Relaxed structures from a DFT study of CCC adsorbed on Si-terminated ZrSi2(021) (axes c < a < b)

They can include metastable forms and reference structures, such as a clean host or a free molecule. Learned potentials proposed many of the starting structures, and made any amorphous part.

A slab (C3Si36Zr18), relaxed in rev-vdW-DF2 with the first 30 atoms held:
57
Lattice="9.9472 0 0 -3.7619 9.2084 0 0 0 22.5" pbc="T T F"
Si 2.498 0.55 6
Si 4.559 3.619 6
Si 6.621 6.689 6
Si 7.399 1.712 6.352
Si -0.487 4.781 6.352
Si 1.575 7.851 6.352
Zr 9.669 0.187 7.045
Zr 1.783 3.256 7.045
Zr 3.845 6.326 7.045
Zr 4.782 1.242 7.301
Zr 6.844 4.311 7.301
Zr -1.041 7.381 7.301
Si -0.833 2.787 7.994
Si 1.229 5.856 7.994
Si 3.291 8.926 7.994
Si 2.007 0.879 8.345
Si 4.068 3.949 8.345
Si 6.13 7.018 8.345
Si 5.917 2.707 9.291
Si -1.969 5.777 9.291
Si 0.093 8.846 9.291
Si 8.756 0.8 9.642
Si 0.871 3.869 9.642
Si 2.932 6.939 9.642
Zr 3.141 2.345 10.335
Zr 5.202 5.414 10.335
Zr -2.683 8.484 10.335
Zr 6.14 0.33 10.591
Zr 8.202 3.4 10.591
Zr 0.316 6.469 10.591
Si 0.504 1.88 11.28
Si 2.579 4.95 11.274
Si 4.639 8.024 11.284
Si 5.432 3.038 11.637
Si -2.488 6.125 11.646
Si -0.419 9.174 11.664
Si 7.226 1.805 12.61
Si -0.656 4.897 12.588
Si 1.402 7.967 12.627
Si 4.35 6.034 12.906
Si 2.218 2.914 13.009
Si -3.567 9.083 13.012
Zr 4.542 1.389 13.61
Zr 6.649 4.471 13.595
Zr -1.311 7.517 13.627
Zr -0.426 2.496 13.89
Zr 1.73 5.604 13.916
Zr 3.709 8.571 13.909
Si 1.782 1.017 14.549
Si 4.014 3.949 14.464
Si 5.972 7.13 14.492
Si -0.833 5.064 14.917
Si 6.976 1.937 14.951
Si 0.986 8.287 15.087
C 2.475 7.337 15.507
C 3.169 4.878 15.744
C 2.88 6.127 15.893

A slab (C3Si36Zr18), relaxed in rev-vdW-DF2 with the first 30 atoms held:
57
Lattice="9.9472 0 0 -3.7619 9.2084 0 0 0 22.5" pbc="T T F"
Si 2.498 0.55 6
Si 4.559 3.619 6
Si 6.621 6.689 6
Si 7.399 1.712 6.352
Si -0.487 4.781 6.352
Si 1.575 7.851 6.352
Zr 9.669 0.187 7.045
Zr 1.783 3.256 7.045
Zr 3.845 6.326 7.045
Zr 4.782 1.242 7.301
Zr 6.844 4.311 7.301
Zr -1.041 7.381 7.301
Si -0.833 2.787 7.994
Si 1.229 5.856 7.994
Si 3.291 8.926 7.994
Si 2.007 0.879 8.345
Si 4.068 3.949 8.345
Si 6.13 7.018 8.345
Si 5.917 2.707 9.291
Si -1.969 5.777 9.291
Si 0.093 8.846 9.291
Si 8.756 0.8 9.642
Si 0.871 3.869 9.642
Si 2.932 6.939 9.642
Zr 3.141 2.345 10.335
Zr 5.202 5.414 10.335
Zr -2.683 8.484 10.335
Zr 6.14 0.33 10.591
Zr 8.202 3.4 10.591
Zr 0.316 6.469 10.591
Si 0.528 1.872 11.172
Si 2.575 4.963 11.287
Si 4.627 8.017 11.287
Si 5.397 3.061 11.654
Si -2.493 6.124 11.654
Si -0.395 9.174 11.659
Si 7.202 1.83 12.62
Si -0.671 4.919 12.62
Si 1.417 7.957 12.591
Si 2.297 2.965 12.972
Si 4.325 6.004 13.034
Si -3.576 9.031 12.971
Zr 6.585 4.486 13.609
Zr 4.564 1.433 13.66
Zr -0.35 2.464 13.704
Zr -1.301 7.512 13.66
Zr 1.65 5.574 13.877
Zr 3.71 8.642 13.878
Si 1.866 0.974 14.522
Si 3.868 4.083 14.566
Si 5.931 7.154 14.566
Si 1.17 8.122 14.927
Si 7.057 1.968 15.043
Si -0.853 5 15.043
C 8.453 3.229 15.63
C 0.682 1.768 15.694
C -0.355 2.464 15.967
